Relaxed structures from a DFT study of a single Al adatom on Al(111) under 3% of biaxial compression

They can include metastable forms and reference structures, such as a clean host or a free molecule. Learned potentials proposed many of the starting structures, and made any amorphous part.

A clean slab (Al64), relaxed in r2SCAN+rVV10 with the first 32 atoms held:
64
Lattice="10.9455 0 0 5.4727 9.4791 0 0 0 22.4" pbc="T T F"
Al 1.368 0.79 2
Al 4.105 0.79 2
Al 6.841 0.79 2
Al 9.577 0.79 2
Al 2.736 3.16 2
Al 5.473 3.16 2
Al 8.209 3.16 2
Al 10.945 3.16 2
Al 4.105 5.529 2
Al 6.841 5.529 2
Al 9.577 5.529 2
Al 12.314 5.529 2
Al 5.473 7.899 2
Al 8.209 7.899 2
Al 10.945 7.899 2
Al 13.682 7.899 2
Al 2.736 1.58 4.303
Al 5.473 1.58 4.303
Al 8.209 1.58 4.303
Al 10.945 1.58 4.303
Al 4.105 3.95 4.303
Al 6.841 3.95 4.303
Al 9.577 3.95 4.303
Al 12.314 3.95 4.303
Al 5.473 6.319 4.303
Al 8.209 6.319 4.303
Al 10.945 6.319 4.303
Al 13.682 6.319 4.303
Al 6.841 8.689 4.303
Al 9.577 8.689 4.303
Al 12.314 8.689 4.303
Al 15.05 8.689 4.303
Al 0 0 6.638
Al 2.736 0 6.638
Al 5.473 0 6.638
Al 8.209 0 6.638
Al 1.368 2.37 6.638
Al 4.105 2.37 6.638
Al 6.841 2.37 6.638
Al 9.577 2.37 6.638
Al 2.736 4.739 6.638
Al 5.473 4.739 6.638
Al 8.209 4.739 6.638
Al 10.945 4.739 6.638
Al 4.105 7.109 6.638
Al 6.841 7.109 6.638
Al 9.577 7.109 6.638
Al 12.314 7.109 6.638
Al 1.368 0.79 8.99
Al 4.105 0.79 8.99
Al 6.841 0.79 8.99
Al 9.577 0.79 8.99
Al 2.736 3.16 8.99
Al 5.473 3.16 8.99
Al 8.209 3.16 8.99
Al 10.945 3.16 8.99
Al 4.105 5.529 8.99
Al 6.841 5.529 8.99
Al 9.577 5.529 8.99
Al 12.314 5.529 8.99
Al 5.473 7.899 8.99
Al 8.209 7.899 8.99
Al 10.945 7.899 8.99
Al 13.682 7.899 8.99

A clean slab (Al64), relaxed in PBEsol with the first 32 atoms held:
64
Lattice="11.0136 0 0 5.5068 9.538 0 0 0 22.5393" pbc="T T F"
Al 1.377 0.795 2.012
Al 4.13 0.795 2.012
Al 6.884 0.795 2.012
Al 9.637 0.795 2.012
Al 2.753 3.179 2.012
Al 5.507 3.179 2.012
Al 8.26 3.179 2.012
Al 11.014 3.179 2.012
Al 4.13 5.564 2.012
Al 6.884 5.564 2.012
Al 9.637 5.564 2.012
Al 12.39 5.564 2.012
Al 5.507 7.948 2.012
Al 8.26 7.948 2.012
Al 11.014 7.948 2.012
Al 13.767 7.948 2.012
Al 2.753 1.59 4.33
Al 5.507 1.59 4.33
Al 8.26 1.59 4.33
Al 11.014 1.59 4.33
Al 4.13 3.974 4.33
Al 6.883 3.974 4.33
Al 9.637 3.974 4.33
Al 12.39 3.974 4.33
Al 5.507 6.359 4.33
Al 8.26 6.359 4.33
Al 11.014 6.359 4.33
Al 13.767 6.359 4.33
Al 6.883 8.743 4.33
Al 9.637 8.743 4.33
Al 12.39 8.743 4.33
Al 15.144 8.743 4.33
Al 0 0 6.68
Al 2.753 0 6.68
Al 5.507 0 6.68
Al 8.26 0 6.68
Al 1.377 2.385 6.68
Al 4.13 2.385 6.68
Al 6.883 2.385 6.68
Al 9.637 2.385 6.68
Al 2.753 4.769 6.68
Al 5.507 4.769 6.68
Al 8.26 4.769 6.68
Al 11.014 4.769 6.68
Al 4.13 7.154 6.68
Al 6.883 7.154 6.68
Al 9.637 7.154 6.68
Al 12.39 7.154 6.68
Al 1.377 0.795 9.054
Al 4.13 0.795 9.054
Al 6.884 0.795 9.054
Al 9.637 0.795 9.054
Al 2.753 3.179 9.054
Al 5.507 3.179 9.054
Al 8.26 3.179 9.054
Al 11.014 3.179 9.054
Al 4.13 5.564 9.054
Al 6.884 5.564 9.054
Al 9.637 5.564 9.054
Al 12.39 5.564 9.054
Al 5.507 7.948 9.054
Al 8.26 7.948 9.054
Al 11.014 7.948 9.054
Al 13.767 7.948 9.054

A clean slab (Al64), relaxed in RPBE with the first 32 atoms held:
64
Lattice="11.1543 0 0 5.5772 9.6599 0 0 0 22.8274" pbc="T T F"
Al 1.394 0.805 2.038
Al 4.183 0.805 2.038
Al 6.971 0.805 2.038
Al 9.76 0.805 2.038
Al 2.789 3.22 2.038
Al 5.577 3.22 2.038
Al 8.366 3.22 2.038
Al 11.154 3.22 2.038
Al 4.183 5.635 2.038
Al 6.971 5.635 2.038
Al 9.76 5.635 2.038
Al 12.549 5.635 2.038
Al 5.577 8.05 2.038
Al 8.366 8.05 2.038
Al 11.154 8.05 2.038
Al 13.943 8.05 2.038
Al 2.788 1.61 4.385
Al 5.577 1.61 4.385
Al 8.366 1.61 4.385
Al 11.154 1.61 4.385
Al 4.183 4.025 4.385
Al 6.971 4.025 4.385
Al 9.76 4.025 4.385
Al 12.549 4.025 4.385
Al 5.577 6.44 4.385
Al 8.366 6.44 4.385
Al 11.154 6.44 4.385
Al 13.943 6.44 4.385
Al 6.971 8.855 4.385
Al 9.76 8.855 4.385
Al 12.549 8.855 4.385
Al 15.337 8.855 4.385
Al 0 0 6.766
Al 2.789 0 6.766
Al 5.577 0 6.766
Al 8.366 0 6.766
Al 1.394 2.415 6.766
Al 4.183 2.415 6.766
Al 6.971 2.415 6.766
Al 9.76 2.415 6.766
Al 2.789 4.83 6.766
Al 5.577 4.83 6.766
Al 8.366 4.83 6.766
Al 11.154 4.83 6.766
Al 4.183 7.245 6.766
Al 6.971 7.245 6.766
Al 9.76 7.245 6.766
Al 12.549 7.245 6.766
Al 1.394 0.805 9.177
Al 4.183 0.805 9.177
Al 6.971 0.805 9.177
Al 9.76 0.805 9.177
Al 2.789 3.22 9.177
Al 5.577 3.22 9.177
Al 8.366 3.22 9.177
Al 11.154 3.22 9.177
Al 4.183 5.635 9.177
Al 6.971 5.635 9.177
Al 9.76 5.635 9.177
Al 12.549 5.635 9.177
Al 5.577 8.05 9.177
Al 8.366 8.05 9.177
Al 11.154 8.05 9.177
Al 13.943 8.05 9.177
